Relaxed crystal structures

CaMgPt2O6 (C2/m), relaxed in r2SCAN:
{"group": "C2/m", "cell": {"a": 5.359, "b": 9.042, "c": 5.708, "beta": 108.56}, "sites": [["Pt", "4g", 0, 0.1687, 0], ["Mg", "2b", 0, 0.5, 0], ["Ca", "2c", 0, 0, 0.5], ["O", "4i", 0.2185, 0, 0.1936], ["O", "8j", 0.2392, 0.3338, 0.1914]]}

CaPtRh2O6 (C2/m), relaxed in r2SCAN:
{"group": "C2/m", "cell": {"a": 5.349, "b": 9.216, "c": 5.529, "beta": 107.58}, "sites": [["Rh", "4g", 0, 0.1678, 0], ["Pt", "2b", 0, 0.5, 0], ["Ca", "2c", 0, 0, 0.5], ["O", "4i", 0.2259, 0, 0.1895], ["O", "8j", 0.2289, 0.3362, 0.1938]]}

CaPtRh2O6 (Cmcm), relaxed in r2SCAN:
{"group": "Cmcm", "cell": {"a": 9.196, "b": 5.339, "c": 10.682}, "sites": [["Rh", "8e", 0.1679, 0, 0], ["Pt", "4b", 0, 0.5, 0], ["Ca", "4c", 0, 0.8435, 0.25], ["O", "8f", 0, 0.1661, 0.0938], ["O", "16h", 0.3367, 0.1688, 0.0961]]}

CaCo2PtO6 (C2/m), relaxed in r2SCAN:
{"group": "C2/m", "cell": {"a": 5.053, "b": 8.694, "c": 5.639, "beta": 107.05}, "sites": [["Co", "4g", 0, 0.1679, 0], ["Pt", "2b", 0, 0.5, 0], ["Ca", "2c", 0, 0, 0.5], ["O", "4i", 0.2124, 0, 0.1822], ["O", "8j", 0.238, 0.3282, 0.1863]]}

CaCo2PdO6 (C2/m), relaxed in r2SCAN:
{"group": "C2/m", "cell": {"a": 5.011, "b": 8.608, "c": 5.667, "beta": 106.9}, "sites": [["Co", "4g", 0, 0.1679, 0], ["Pd", "2b", 0, 0.5, 0], ["Ca", "2c", 0, 0, 0.5], ["O", "4i", 0.2131, 0, 0.1825], ["O", "8j", 0.2377, 0.3284, 0.1866]]}

CaCo2PtO6 (Cmcm), relaxed in r2SCAN:
{"group": "Cmcm", "cell": {"a": 8.684, "b": 5.048, "c": 10.843}, "sites": [["Co", "8e", 0.1679, 0, 0], ["Pt", "4b", 0, 0.5, 0], ["Ca", "4c", 0, 0.8382, 0.25], ["O", "8f", 0, 0.1524, 0.0907], ["O", "16h", 0.3284, 0.1774, 0.0928]]}

CaCo2PtO6 (C2), relaxed in r2SCAN:
{"group": "C2", "cell": {"a": 5.032, "b": 8.737, "c": 5.65, "beta": 107.45}, "sites": [["Co", "2a", 0, 0.166, 0], ["Co", "2a", 0, 0.8339, 0], ["Pt", "2a", 0, 0.5014, 0], ["Ca", "2b", 0, 0.3325, 0.5], ["O", "4c", 0.2165, -0.0017, 0.1863], ["O", "4c", 0.2311, 0.3268, 0.1846], ["O", "4c", 0.2358, 0.6749, 0.1835]]}

CaCo2PtO6 (Cmmm), relaxed in r2SCAN:
{"group": "Cmmm", "cell": {"a": 6.935, "b": 10.026, "c": 2.933}, "sites": [["Pt", "2a", 0, 0, 0], ["Ca", "2b", 0.5, 0, 0], ["Co", "4f", 0.25, 0.25, 0.5], ["O", "8p", 0.2063, 0.133, 0], ["O", "4j", 0, 0.3176, 0.5]]}
